Relaxed point defects in Ti3Sn2O10 (Cmm2)

Each is one defect in a periodic cell, named by the atoms that it adds and removes. Nearby atoms may have rearranged, and its site needn't be the most stable one. Unless it was free, the lattice is the bulk crystal's, which may come from another functional.

P in place of one Sn atom (O80PSn15Ti24, charge -1), loosely relaxed in HSE06:
120
Lattice="6.5914 -6.5968 0 -6.5914 -6.5968 0 0 0 -15.2957" pbc="T T T"
Ti -3.273 -9.894 -15.292
O -1.31 -9.901 -15.293
Ti -0.002 -6.587 -15.288
Ti -3.292 -3.301 -15.288
O 0.004 -11.919 -13.858
Ti 0.03 -9.831 -13.872
O -3.289 -8.621 -13.851
O 3.296 -8.608 -13.89
O 0.002 -7.879 -13.878
Ti -3.29 -6.58 -13.887
Ti 3.294 -6.627 -13.889
O 0 -5.317 -13.86
O -3.292 -4.584 -13.884
Ti 0 -3.308 -13.893
O 0.001 -1.265 -13.86
O 3.296 -4.566 -13.843
O -1.306 -3.282 -12.472
Ti -0.003 -13.16 -12.393
O -1.307 -9.892 -12.398
O 1.308 -9.893 -12.436
O -4.61 -6.599 -12.424
O -1.98 -6.614 -12.442
O 1.974 -6.605 -12.436
O 4.608 -6.584 -12.442
O 1.318 -3.277 -12.416
Ti 3.295 -3.304 -12.364
Ti -0.007 -6.571 -12.305
Ti -3.299 -3.301 -12.322
O 3.353 -8.646 -10.908
Sn -3.29 -6.606 -10.863
Sn 3.29 -6.592 -10.873
O 0 -5.351 -10.882
O -3.211 -4.551 -10.914
Sn -0.036 -3.293 -10.876
O -0.034 -11.95 -10.845
Sn -0.022 -9.885 -10.818
O -3.25 -8.667 -10.805
O -0.042 -7.836 -10.831
O 3.304 -4.53 -10.832
O -0.006 -1.221 -10.84
O 1.481 -9.928 -9.534
Ti 3.212 -9.9 -9.303
O -4.652 -6.555 -9.316
O -1.979 -6.579 -9.3
O 1.951 -6.615 -9.325
O 4.609 -6.618 -9.314
Ti 6.564 -6.616 -9.349
O -1.329 -3.278 -9.327
O 1.323 -3.282 -9.325
Ti 3.216 -3.306 -9.277
Ti -0.014 -6.622 -9.224
O -1.299 -10.03 -9.119
O -0.176 -11.89 -7.801
P -0.318 -10.25 -7.767
O -3.322 -8.659 -7.796
O 3.276 -8.661 -7.759
O -0.023 -7.748 -7.79
Sn -3.322 -6.594 -7.756
Sn 3.27 -6.605 -7.759
O 0.01 -5.314 -7.779
O -3.305 -4.531 -7.756
O 3.225 -4.549 -7.794
Sn -0.039 -3.272 -7.766
O 0.02 -1.203 -7.786
O -1.253 -10.021 -6.449
Ti 3.242 -9.888 -6.278
Ti -0.009 -6.677 -6.322
O -4.626 -6.571 -6.186
O -1.992 -6.589 -6.203
O 1.967 -6.612 -6.176
O 4.588 -6.61 -6.199
O -1.309 -3.283 -6.169
O 1.303 -3.285 -6.199
Ti 3.199 -3.306 -6.238
Ti -0.02 -0.057 -6.182
O 1.42 -9.916 -5.946
O -0.036 -11.887 -4.801
Ti 0.052 -9.897 -4.805
O -3.241 -8.599 -4.845
O 3.348 -8.564 -4.765
O -0.049 -7.914 -4.807
O -0.009 -5.274 -4.769
O -3.222 -4.633 -4.76
O 3.312 -4.607 -4.824
O -0.016 -1.296 -4.802
Ti 3.298 -6.634 -4.743
Ti -3.273 -6.543 -4.746
Ti -0.066 -3.411 -4.728
Sn -0.004 -13.182 -3.181
Sn -3.279 -9.89 -3.2
O -1.261 -9.9 -3.227
O 1.246 -9.899 -3.227
Sn 3.281 -9.889 -3.184
O -4.557 -6.609 -3.245
O -2.044 -6.618 -3.227
Sn -0.005 -6.622 -3.193
O 2.033 -6.598 -3.239
O 4.551 -6.579 -3.224
O -1.255 -3.289 -3.217
O 1.274 -3.279 -3.247
Sn -0.02 -9.895 -1.613
O -3.298 -8.635 -1.552
O 3.293 -8.631 -1.555
Sn -3.306 -6.599 -1.607
Sn 3.289 -6.591 -1.606
O 0.002 -5.34 -1.567
O -3.296 -4.56 -1.56
O 3.286 -4.554 -1.555
Sn 0.033 -3.297 -1.608
O 0.002 -1.258 -1.557
O 0.008 -11.937 -1.547
O 0.003 -7.852 -1.548
O 1.302 -9.898 -0.007
O -4.605 -6.603 -0.003
O -1.99 -6.598 -0.007
O 1.985 -6.583 -0.004
O 4.602 -6.586 -0.006
Ti 6.59 -6.595 0
O -1.295 -3.296 -0.014
O 1.319 -3.295 -0.001

P in place of one Sn atom (O80PSn15Ti24, atomic moments summing to 0.9 μB), loosely relaxed in HSE06:
120
Lattice="6.5914 -6.5968 0 -6.5914 -6.5968 0 0 0 -15.2957" pbc="T T T"
O -1.308 -9.893 -15.281
O 1.299 -9.893 -15.281
O -4.607 -6.597 -15.293
O -1.994 -6.586 -15.293
Ti -0.006 -6.577 -15.292
O 1.984 -6.586 -15.293
O 4.597 -6.597 -15.293
O -1.313 -3.294 -15.292
O 1.303 -3.294 -15.291
O -0.005 -11.919 -13.85
O -0.005 -7.872 -13.861
Ti -3.298 -6.6 -13.88
Ti 3.286 -6.601 -13.881
Ti -0.004 -3.292 -13.893
O -0.005 -1.27 -13.853
Ti -0.004 -9.82 -13.849
O -3.284 -8.619 -13.843
O 3.274 -8.619 -13.843
O -0.005 -5.312 -13.849
O -3.314 -4.569 -13.839
O 3.305 -4.569 -13.839
Ti -0.006 -13.146 -12.403
Ti -3.28 -9.896 -12.356
O -1.301 -9.891 -12.37
O 1.291 -9.891 -12.37
Ti 3.271 -9.896 -12.355
O -4.612 -6.607 -12.421
O -1.986 -6.588 -12.424
O 1.976 -6.588 -12.424
O 4.602 -6.607 -12.421
O -1.336 -3.283 -12.418
O 1.326 -3.283 -12.418
Ti -0.006 -6.568 -12.312
Sn -3.297 -6.599 -10.853
Sn 3.287 -6.599 -10.854
O -0.005 -5.348 -10.866
Sn -0.005 -3.302 -10.871
O -0.005 -11.951 -10.836
Sn -0.005 -9.886 -10.75
O -3.233 -8.67 -10.796
O 3.222 -8.67 -10.796
O -0.005 -7.838 -10.821
O -3.348 -4.527 -10.808
O 3.338 -4.527 -10.808
O -0.005 -1.233 -10.836
Ti -0.005 -0.051 -9.37
O -4.643 -6.605 -9.313
O -1.969 -6.585 -9.308
O 1.958 -6.584 -9.309
O 4.632 -6.605 -9.313
Ti -3.282 -3.307 -9.275
O -1.35 -3.279 -9.314
O 1.338 -3.28 -9.314
Ti 3.27 -3.306 -9.275
Ti -0.005 -6.615 -9.232
O -1.166 -9.97 -9.028
O 1.156 -9.97 -9.028
O -0.005 -11.867 -7.816
P -0.006 -10.274 -7.778
O -3.309 -8.66 -7.8
O 3.299 -8.659 -7.8
O -0.005 -7.757 -7.792
Sn -3.305 -6.603 -7.762
Sn 3.295 -6.603 -7.762
O -0.006 -5.313 -7.794
O -3.262 -4.546 -7.801
O 3.252 -4.546 -7.802
O -0.005 -1.201 -7.792
Sn -0.007 -3.276 -7.744
O -1.154 -9.973 -6.615
O 1.148 -9.974 -6.615
Ti -3.269 -9.905 -6.291
Ti 3.249 -9.905 -6.291
Ti -0.005 -6.68 -6.322
O -4.613 -6.616 -6.197
O -1.989 -6.577 -6.195
O 1.978 -6.577 -6.195
O 4.603 -6.615 -6.197
O -1.347 -3.287 -6.192
O 1.337 -3.287 -6.194
Ti -0.005 -0.077 -6.175
Ti -0.005 -9.902 -4.862
O -3.216 -8.599 -4.855
O 3.204 -8.599 -4.855
O -0.005 -11.911 -4.825
O -0.005 -7.88 -4.835
Ti -3.292 -6.596 -4.763
Ti 3.282 -6.596 -4.763
O -0.005 -5.256 -4.774
O -3.366 -4.6 -4.844
O 3.355 -4.601 -4.844
O -0.005 -1.308 -4.801
Ti -0.009 -3.405 -4.743
Sn -0.004 -13.175 -3.189
Sn -3.273 -9.89 -3.203
O -1.271 -9.896 -3.212
O 1.26 -9.896 -3.211
Sn 3.261 -9.89 -3.203
O -4.554 -6.615 -3.246
O -2.049 -6.582 -3.247
Sn -0.004 -6.614 -3.203
O 2.039 -6.582 -3.247
O 4.544 -6.616 -3.246
O -1.28 -3.288 -3.247
O 1.269 -3.288 -3.247
Sn -0.005 -9.887 -1.625
Sn -3.302 -6.595 -1.607
Sn 3.292 -6.595 -1.607
O -0.005 -5.331 -1.567
Sn -0.004 -3.294 -1.612
O -0.005 -1.26 -1.56
O -0.005 -11.944 -1.541
O -3.302 -8.633 -1.547
O 3.293 -8.633 -1.547
O -0.005 -7.834 -1.545
O -3.295 -4.556 -1.55
O 3.286 -4.556 -1.55
Ti -3.279 -9.896 -0.003
Ti 3.27 -9.896 -0.003
Ti 6.586 -6.595 -0.01

Sb in place of one Sn atom (O80SbSn15Ti24, charge +1), loosely relaxed in r2SCAN:
120
Lattice="6.5914 -6.5968 0 -6.5914 -6.5968 0 0 0 -15.2957" pbc="T T T"
Ti -6.59 -6.595 -15.259
O 0 -11.913 -13.876
Ti -0.001 -9.876 -13.89
O -3.292 -8.61 -13.869
O 3.292 -8.61 -13.868
O 0 -7.883 -13.87
Ti -3.291 -6.596 -13.887
Ti 3.293 -6.597 -13.889
O 0 -5.31 -13.869
O -3.292 -4.583 -13.868
O 3.292 -4.583 -13.868
Ti -0.001 -3.316 -13.891
O 0 -1.28 -13.875
O -1.317 -9.9 -12.436
O 1.318 -9.9 -12.436
O -4.618 -6.596 -12.433
O -1.975 -6.596 -12.436
Ti 0.001 -6.596 -12.362
O 1.974 -6.596 -12.436
O 4.619 -6.596 -12.433
Ti -3.296 -3.298 -12.364
O -1.317 -3.293 -12.437
O 1.318 -3.293 -12.436
Ti 3.295 -3.298 -12.365
Ti 0 -0.002 -12.351
Sn 0 -9.892 -10.863
Sn -3.294 -6.597 -10.865
Sn 3.294 -6.597 -10.866
Sn 0 -3.299 -10.865
O 0 -11.957 -10.843
O -3.293 -8.657 -10.849
O 3.294 -8.657 -10.848
O 0 -7.832 -10.848
O 0 -5.36 -10.849
O -3.293 -4.536 -10.848
O 3.293 -4.536 -10.848
O 0 -1.236 -10.847
Ti 0 -13.189 -9.319
O -1.338 -9.9 -9.309
O 1.339 -9.9 -9.309
O -4.641 -6.597 -9.313
O -1.955 -6.597 -9.309
Ti 0 -6.596 -9.315
O 1.956 -6.597 -9.309
O 4.641 -6.597 -9.314
Ti -3.295 -3.3 -9.307
O -1.337 -3.293 -9.309
O 1.338 -3.293 -9.309
Ti 3.296 -3.3 -9.309
O 0 -11.959 -7.768
Sn 0 -9.896 -7.757
O -3.291 -8.656 -7.778
O 3.291 -8.656 -7.778
O 0.001 -7.835 -7.775
Sn -3.305 -6.595 -7.761
Sn 3.306 -6.596 -7.762
O 0.001 -5.36 -7.775
O -3.291 -4.537 -7.781
O 3.291 -4.536 -7.781
Sn 0 -3.302 -7.755
O 0 -1.237 -7.763
Ti -3.294 -9.89 -6.253
Ti 3.297 -9.89 -6.251
Ti -0.002 -6.602 -6.268
Ti -0.001 -0.007 -6.281
O -1.314 -9.914 -6.178
O 1.312 -9.915 -6.178
O -4.627 -6.597 -6.186
O -1.98 -6.597 -6.185
O 1.983 -6.597 -6.184
O 4.627 -6.597 -6.185
O -1.315 -3.279 -6.178
O 1.314 -3.279 -6.178
O -3.298 -8.573 -4.802
O 3.297 -8.574 -4.802
O 0 -7.914 -4.798
Ti -3.284 -6.593 -4.752
Ti 3.279 -6.591 -4.754
O 0.001 -5.279 -4.796
O -3.298 -4.624 -4.799
O 3.298 -4.623 -4.799
O 0 -11.907 -4.711
Ti 0.002 -9.876 -4.733
Ti 0.002 -3.33 -4.733
O 0 -1.281 -4.717
O -1.263 -9.882 -3.238
O 1.263 -9.883 -3.239
O -4.612 -6.596 -3.225
O -2.055 -6.598 -3.24
Sn 0.001 -6.598 -3.197
O 2.055 -6.597 -3.24
O 4.613 -6.597 -3.224
Sn -3.294 -3.297 -3.199
O -1.263 -3.309 -3.24
O 1.263 -3.309 -3.24
Sn 3.296 -3.297 -3.2
Sb -0.001 0 -3.202
O 0 -11.955 -1.64
Sn 0 -9.893 -1.614
O -3.299 -8.631 -1.566
O 3.299 -8.632 -1.566
O 0 -7.855 -1.566
Sn -3.306 -6.596 -1.602
Sn 3.306 -6.597 -1.603
O 0 -5.338 -1.568
O -3.299 -4.561 -1.566
O 3.299 -4.561 -1.566
Sn 0 -3.298 -1.617
O 0.001 -1.236 -1.641
O -1.31 -9.911 -0.022
O 1.31 -9.911 -0.022
O -4.621 -6.596 -0.015
O -1.982 -6.596 -0.011
Ti 0.001 -6.597 -0.011
O 1.983 -6.596 -0.012
O 4.62 -6.596 -0.015
Ti -3.296 -3.298 -0.007
O -1.31 -3.282 -0.023
O 1.309 -3.282 -0.023
Ti 3.295 -3.298 -0.007

Sb in place of one Sn atom (O80SbSn15Ti24, charge -1), loosely relaxed in r2SCAN:
120
Lattice="6.5914 -6.5968 0 -6.5914 -6.5968 0 0 0 -15.2957" pbc="T T T"
O -0.004 -11.902 -13.861
Ti -0.001 -9.898 -13.882
O -3.299 -8.606 -13.858
O 3.289 -8.607 -13.857
O -0.005 -7.895 -13.86
Ti -3.297 -6.6 -13.882
Ti 3.294 -6.598 -13.881
O -0.005 -5.305 -13.861
O -3.303 -4.595 -13.858
O 3.291 -4.596 -13.857
Ti -0.001 -3.3 -13.881
O -0.005 -1.3 -13.86
O -1.331 -9.899 -12.431
O 1.318 -9.899 -12.428
Ti 3.288 -9.897 -12.369
O -4.623 -6.605 -12.429
O -1.979 -6.596 -12.428
Ti -0.004 -6.603 -12.373
O 1.968 -6.597 -12.429
O 4.612 -6.604 -12.428
Ti 6.588 -6.595 -12.372
O -1.333 -3.303 -12.432
O 1.321 -3.302 -12.429
Ti 3.294 -3.301 -12.37
O -0.005 -11.946 -10.851
Sn -0.009 -9.898 -10.869
O -0.005 -7.851 -10.85
Sn -3.301 -6.6 -10.861
Sn 3.29 -6.6 -10.862
Sn -0.009 -3.302 -10.87
O -3.286 -8.657 -10.833
O 3.276 -8.657 -10.834
O -0.005 -5.354 -10.84
O -3.316 -4.542 -10.833
O 3.305 -4.542 -10.834
O -0.005 -1.249 -10.84
O -1.314 -9.899 -9.262
O 1.3 -9.899 -9.262
O -4.643 -6.597 -9.308
O -1.959 -6.603 -9.308
Ti -0.005 -6.597 -9.333
O 1.949 -6.604 -9.308
O 4.632 -6.597 -9.308
Ti -3.278 -3.303 -9.309
O -1.346 -3.302 -9.31
O 1.332 -3.301 -9.31
Ti 3.262 -3.302 -9.31
Ti -0.005 -0.006 -9.333
O -0.006 -11.899 -7.778
O -3.306 -8.654 -7.786
O 3.291 -8.654 -7.785
O -0.007 -7.896 -7.779
Sn -3.302 -6.6 -7.754
Sn 3.29 -6.6 -7.754
O -0.006 -5.364 -7.78
O -3.3 -4.546 -7.786
O 3.285 -4.546 -7.785
O -0.007 -1.238 -7.781
Sb -0.006 -9.897 -7.747
Sn -0.007 -3.301 -7.749
Ti -0.004 -6.593 -6.259
Ti -3.282 -3.3 -6.266
Ti 3.272 -3.3 -6.267
Ti -0.004 -0.006 -6.262
O -1.302 -9.899 -6.248
O 1.287 -9.899 -6.247
O -4.626 -6.602 -6.189
O -1.978 -6.599 -6.189
O 1.966 -6.601 -6.189
O 4.613 -6.601 -6.188
O -1.333 -3.303 -6.187
O 1.319 -3.301 -6.186
O -0.007 -11.871 -4.794
O -3.286 -8.585 -4.804
O 3.271 -8.586 -4.805
O -0.008 -7.928 -4.793
O -0.007 -5.285 -4.802
O -3.321 -4.616 -4.805
O 3.305 -4.617 -4.805
O -0.007 -1.322 -4.801
Ti -0.006 -9.897 -4.717
Ti -3.3 -6.6 -4.743
Ti 3.291 -6.599 -4.743
Ti -0.005 -3.299 -4.729
O -1.267 -9.9 -3.232
O 1.256 -9.899 -3.233
O -4.561 -6.608 -3.236
O -2.042 -6.594 -3.237
Sn -0.006 -6.604 -3.197
O 2.03 -6.595 -3.237
O 4.55 -6.607 -3.238
Sn 6.586 -6.599 -3.197
Sn -3.301 -3.303 -3.197
O -1.267 -3.304 -3.235
O 1.256 -3.303 -3.236
Sn 3.289 -3.303 -3.197
O -0.005 -11.936 -1.56
Sn -0.006 -9.899 -1.596
O -3.299 -8.638 -1.562
O 3.289 -8.638 -1.562
O -0.007 -7.863 -1.561
Sn -3.302 -6.601 -1.603
Sn 3.289 -6.602 -1.604
O -0.005 -5.339 -1.563
O -3.304 -4.565 -1.561
O 3.291 -4.565 -1.561
Sn -0.007 -3.303 -1.601
O -0.006 -1.266 -1.563
O -1.324 -9.9 -0.006
O 1.312 -9.898 -0.007
O -4.616 -6.603 -0.008
O -1.986 -6.6 -0.008
Ti -0.002 -6.598 0
O 1.975 -6.601 -0.008
O 4.605 -6.602 -0.009
Ti -3.297 -3.302 -0.001
O -1.324 -3.303 -0.009
O 1.312 -3.302 -0.009
Ti 3.293 -3.302 -0.002
Ti -0.003 -0.005 0

Sb in place of one Sn atom (O80SbSn15Ti24, atomic moments summing to 0.9 μB), loosely relaxed in r2SCAN:
120
Lattice="6.5914 -6.5968 0 -6.5914 -6.5968 0 0 0 -15.2957" pbc="T T T"
O 0.001 -11.903 -13.862
Ti 0.001 -9.89 -13.888
O -3.294 -8.606 -13.863
O 3.294 -8.606 -13.863
O 0.001 -7.884 -13.863
Ti -3.295 -6.595 -13.889
Ti 3.296 -6.598 -13.889
O 0.001 -5.304 -13.863
O -3.297 -4.583 -13.862
O 3.298 -4.582 -13.862
Ti 0.001 -3.296 -13.89
O 0.001 -1.288 -13.864
Ti 0 -13.186 -12.38
O -1.321 -9.892 -12.429
O 1.322 -9.893 -12.428
O -4.614 -6.599 -12.431
O -1.975 -6.592 -12.431
Ti 0 -6.601 -12.375
O 1.977 -6.591 -12.431
O 4.615 -6.599 -12.431
Ti -3.298 -3.301 -12.364
O -1.324 -3.295 -12.432
O 1.325 -3.296 -12.431
Ti 3.298 -3.3 -12.371
O 0 -11.943 -10.853
Sn 0 -9.893 -10.866
O 0.001 -7.844 -10.853
Sn -3.295 -6.593 -10.864
Sn 3.296 -6.594 -10.862
Sn -0.001 -3.297 -10.871
O -3.28 -8.656 -10.836
O 3.281 -8.656 -10.836
O 0 -5.355 -10.842
O -3.31 -4.532 -10.839
O 3.312 -4.533 -10.839
O 0.001 -1.24 -10.841
O -1.304 -9.894 -9.26
O 1.304 -9.894 -9.261
O -4.638 -6.591 -9.314
O -1.954 -6.598 -9.314
Ti -0.001 -6.592 -9.33
O 1.953 -6.597 -9.313
O 4.639 -6.59 -9.313
Ti -3.274 -3.288 -9.302
O -1.34 -3.297 -9.314
O 1.34 -3.298 -9.315
Ti 3.273 -3.29 -9.31
Ti -0.001 0 -9.336
O 0 -11.889 -7.785
Sb 0.002 -9.893 -7.759
O -3.3 -8.652 -7.795
O 3.299 -8.652 -7.796
O 0 -7.897 -7.784
Sn -3.295 -6.595 -7.765
Sn 3.296 -6.597 -7.766
O 0 -5.366 -7.787
O -3.292 -4.538 -7.788
O 3.292 -4.538 -7.789
Sn 0.001 -3.298 -7.761
O 0.001 -1.228 -7.784
O -1.29 -9.891 -6.265
O 1.29 -9.891 -6.264
Ti -0.001 -6.594 -6.254
Ti -3.281 -3.309 -6.26
Ti 3.282 -3.308 -6.269
Ti -0.001 -0.004 -6.262
O -4.617 -6.593 -6.196
O -1.975 -6.593 -6.196
O 1.976 -6.592 -6.196
O 4.617 -6.593 -6.197
O -1.324 -3.295 -6.196
O 1.326 -3.295 -6.195
O -0.001 -11.861 -4.803
O -3.278 -8.574 -4.812
O 3.278 -8.575 -4.813
O 0 -7.919 -4.805
O 0 -5.278 -4.811
O -3.315 -4.603 -4.817
O 3.315 -4.605 -4.817
O 0 -1.311 -4.812
Ti -0.001 -9.898 -4.721
Ti -3.296 -6.609 -4.748
Ti 3.295 -6.602 -4.747
Ti 0 -3.296 -4.736
Sn 0 -13.185 -3.204
Sn -3.295 -9.893 -3.203
O -1.26 -9.89 -3.239
O 1.261 -9.89 -3.239
Sn 3.295 -9.892 -3.202
O -4.555 -6.598 -3.244
O -2.036 -6.585 -3.245
Sn 0 -6.598 -3.203
O 2.036 -6.586 -3.243
O 4.556 -6.599 -3.244
O -1.261 -3.295 -3.243
O 1.262 -3.295 -3.243
O 0 -11.929 -1.567
Sn 0.001 -9.891 -1.601
O -3.293 -8.631 -1.568
O 3.294 -8.631 -1.567
O 0 -7.855 -1.567
Sn -3.294 -6.593 -1.609
Sn 3.297 -6.593 -1.608
O 0 -5.333 -1.568
O -3.297 -4.556 -1.568
O 3.298 -4.557 -1.568
Sn 0.001 -3.295 -1.607
O 0 -1.257 -1.57
Ti -3.295 -9.892 -0.007
O -1.316 -9.893 -0.009
O 1.316 -9.893 -0.009
Ti 3.297 -9.892 -0.004
O -4.609 -6.595 -0.013
O -1.981 -6.593 -0.012
Ti 0.001 -6.59 -0.007
O 1.982 -6.593 -0.012
O 4.611 -6.595 -0.012
O -1.316 -3.296 -0.014
O 1.316 -3.296 -0.013
Ti 0.001 -0.001 -0.009

Sb in place of one Sn atom (O80SbSn15Ti24, charge +1), loosely relaxed in HSE06:
120
Lattice="6.5914 -6.5968 0 -6.5914 -6.5968 0 0 0 -15.2957" pbc="T T T"
Ti -6.589 -6.595 -15.25
O 0 -11.922 -13.875
Ti -0.001 -9.869 -13.89
O -3.292 -8.619 -13.866
O 3.292 -8.619 -13.866
O 0 -7.874 -13.868
Ti -3.289 -6.596 -13.887
Ti 3.293 -6.597 -13.889
O 0 -5.319 -13.867
O -3.292 -4.574 -13.866
O 3.292 -4.574 -13.866
Ti -0.001 -3.323 -13.89
O 0 -1.271 -13.874
O -1.312 -9.899 -12.435
O 1.312 -9.899 -12.435
O -4.614 -6.596 -12.432
O -1.979 -6.596 -12.435
Ti 0.002 -6.596 -12.358
O 1.98 -6.596 -12.435
O 4.615 -6.596 -12.432
Ti -3.296 -3.298 -12.36
O -1.312 -3.295 -12.436
O 1.312 -3.295 -12.435
Ti 3.295 -3.298 -12.361
Ti 0.001 -0.002 -12.346
Sn 0 -9.892 -10.864
Sn -3.295 -6.597 -10.866
Sn 3.296 -6.598 -10.866
Sn 0 -3.299 -10.865
O 0 -11.96 -10.842
O -3.294 -8.662 -10.845
O 3.294 -8.662 -10.845
O 0 -7.828 -10.846
O 0 -5.365 -10.846
O -3.294 -4.532 -10.845
O 3.294 -4.532 -10.845
O 0 -1.231 -10.843
Ti 0 -13.188 -9.319
O -1.334 -9.898 -9.309
O 1.334 -9.898 -9.309
O -4.638 -6.597 -9.314
O -1.959 -6.597 -9.31
Ti 0 -6.596 -9.316
O 1.959 -6.597 -9.31
O 4.638 -6.597 -9.314
Ti -3.296 -3.301 -9.305
O -1.334 -3.295 -9.309
O 1.334 -3.295 -9.309
Ti 3.296 -3.3 -9.307
O 0 -11.964 -7.767
Sn 0 -9.896 -7.754
O -3.292 -8.659 -7.779
O 3.292 -8.659 -7.779
O 0 -7.831 -7.776
Sn -3.305 -6.595 -7.761
Sn 3.304 -6.595 -7.761
O 0 -5.366 -7.777
O -3.292 -4.532 -7.781
O 3.292 -4.532 -7.78
Sn 0 -3.302 -7.754
O 0 -1.233 -7.766
Ti -3.294 -9.888 -6.253
Ti 3.298 -9.888 -6.251
Ti -0.004 -6.604 -6.274
Ti -0.001 -0.01 -6.287
O -1.31 -9.91 -6.181
O 1.309 -9.91 -6.181
O -4.622 -6.596 -6.19
O -1.985 -6.596 -6.188
O 1.985 -6.596 -6.188
O 4.622 -6.596 -6.19
O -1.309 -3.285 -6.181
O 1.309 -3.284 -6.181
O -3.298 -8.576 -4.804
O 3.298 -8.577 -4.805
O 0 -7.905 -4.799
Ti -3.279 -6.591 -4.758
Ti 3.274 -6.589 -4.76
O 0 -5.289 -4.798
O -3.298 -4.617 -4.803
O 3.298 -4.617 -4.803
O 0 -11.91 -4.716
Ti 0.002 -9.866 -4.736
Ti 0.002 -3.342 -4.735
O 0 -1.281 -4.719
Sn -3.295 -9.894 -3.196
O -1.259 -9.878 -3.243
O 1.259 -9.878 -3.243
O -4.608 -6.596 -3.228
O -2.061 -6.597 -3.244
Sn 0 -6.598 -3.192
O 2.06 -6.597 -3.244
O 4.608 -6.596 -3.228
Sn -3.295 -3.297 -3.196
O -1.259 -3.314 -3.243
O 1.259 -3.314 -3.243
Sb -0.001 -0.001 -3.204
O 0 -11.956 -1.646
Sn 0 -9.893 -1.618
O -3.299 -8.633 -1.565
O 3.299 -8.633 -1.564
O 0 -7.853 -1.566
Sn -3.308 -6.597 -1.605
Sn 3.309 -6.597 -1.606
O 0 -5.341 -1.567
O -3.299 -4.56 -1.565
O 3.299 -4.56 -1.565
Sn 0 -3.299 -1.619
O 0 -1.237 -1.646
O -1.302 -9.909 -0.018
O 1.302 -9.909 -0.018
O -4.614 -6.596 -0.009
O -1.989 -6.596 -0.007
Ti 0.001 -6.596 -0.009
O 1.99 -6.596 -0.007
O 4.614 -6.596 -0.009
Ti -3.296 -3.299 -0.002
O -1.302 -3.285 -0.018
O 1.302 -3.285 -0.018
Ti 3.295 -3.298 -0.002

Sb in place of one Sn atom (O80SbSn15Ti24, charge -1), loosely relaxed in HSE06:
120
Lattice="6.5914 -6.5968 0 -6.5914 -6.5968 0 0 0 -15.2957" pbc="T T T"
Ti -3.295 -9.892 -15.287
O -1.313 -9.876 -15.29
O 1.313 -9.876 -15.29
Ti 3.295 -9.892 -15.287
O -1.977 -6.594 -15.288
Ti -0.001 -6.59 -15.262
O 1.977 -6.593 -15.288
O -1.313 -3.306 -15.292
O 1.313 -3.305 -15.292
Ti 0 -9.951 -13.881
O -3.303 -8.615 -13.862
O 3.303 -8.615 -13.862
O 0 -7.866 -13.854
Ti -3.314 -6.593 -13.887
Ti 3.312 -6.594 -13.888
O 0 -5.318 -13.857
O -3.302 -4.571 -13.864
O 3.302 -4.571 -13.864
Ti 0 -3.24 -13.882
O 0 -11.893 -13.798
O 0 -1.294 -13.798
Ti -3.296 -9.891 -12.354
O -1.32 -9.88 -12.429
O 1.321 -9.879 -12.429
Ti 3.297 -9.891 -12.353
O -4.602 -6.593 -12.434
O -1.98 -6.593 -12.433
Ti 0 -6.599 -12.366
O 1.982 -6.593 -12.432
O 4.601 -6.593 -12.433
Ti 6.59 -6.596 -12.386
O -1.32 -3.308 -12.43
O 1.32 -3.308 -12.43
Sn 0 -9.893 -10.868
O -3.3 -8.658 -10.852
O 3.3 -8.657 -10.852
Sn -3.291 -6.593 -10.87
Sn 3.291 -6.593 -10.866
O -3.299 -4.529 -10.85
O 3.299 -4.529 -10.851
Sn 0 -3.294 -10.868
O 0.001 -11.95 -10.849
O 0 -7.829 -10.85
O 0 -5.357 -10.848
O 0.001 -1.237 -10.849
Ti 0.001 -13.188 -9.325
Ti -3.296 -9.894 -9.305
O -1.341 -9.88 -9.323
O 1.342 -9.88 -9.323
Ti 3.296 -9.893 -9.304
O -4.619 -6.593 -9.323
O -1.956 -6.594 -9.322
Ti -0.001 -6.586 -9.312
O 1.954 -6.594 -9.323
O 4.622 -6.593 -9.323
O -1.341 -3.305 -9.323
O 1.342 -3.305 -9.323
O 0.001 -11.944 -7.844
Sn 0 -9.897 -7.774
O -3.3 -8.657 -7.797
O 3.3 -8.657 -7.797
O 0 -7.831 -7.804
Sn -3.285 -6.592 -7.769
Sn 3.285 -6.592 -7.773
O 0 -5.354 -7.805
O -3.299 -4.528 -7.798
O 3.299 -4.528 -7.797
Sn 0 -3.289 -7.774
O 0.001 -1.241 -7.843
Ti -3.295 -9.886 -6.259
Ti 3.297 -9.887 -6.259
Ti 0 -6.601 -6.267
Ti 6.591 -6.595 -6.28
O -1.322 -9.872 -6.21
O 1.322 -9.872 -6.21
O -4.591 -6.594 -6.209
O -1.958 -6.593 -6.217
O 1.959 -6.593 -6.218
O 4.591 -6.594 -6.21
O -1.321 -3.31 -6.209
O 1.321 -3.31 -6.209
O 0 -11.843 -4.953
O 0 -1.335 -4.936
Ti 0 -9.886 -4.767
O -3.286 -8.585 -4.812
O 3.286 -8.585 -4.812
O 0 -7.913 -4.816
Ti -3.306 -6.59 -4.755
Ti 3.305 -6.59 -4.754
O 0 -5.27 -4.817
O -3.288 -4.602 -4.812
O 3.288 -4.603 -4.813
Ti 0.001 -3.308 -4.765
O -4.442 -6.599 -3.262
O 4.442 -6.599 -3.263
Sb 0 -13.186 -3.225
Sn -3.296 -9.892 -3.199
O -1.249 -9.927 -3.239
O 1.249 -9.927 -3.239
Sn 3.296 -9.892 -3.198
O -1.996 -6.592 -3.24
Sn 0 -6.591 -3.201
O 1.997 -6.591 -3.24
O -1.25 -3.262 -3.239
O 1.251 -3.263 -3.239
Sn 0.001 -9.862 -1.595
O -3.282 -8.634 -1.565
O 3.283 -8.634 -1.564
O 0 -7.848 -1.56
Sn -3.237 -6.594 -1.605
Sn 3.237 -6.594 -1.605
O 0 -5.335 -1.558
O -3.285 -4.554 -1.564
O 3.286 -4.553 -1.564
Sn 0 -3.319 -1.597
O 0 -11.89 -1.394
O 0 -1.289 -1.413
Ti -0.001 -13.188 -0.069
O -4.581 -6.596 -0.011
O 4.581 -6.595 -0.011
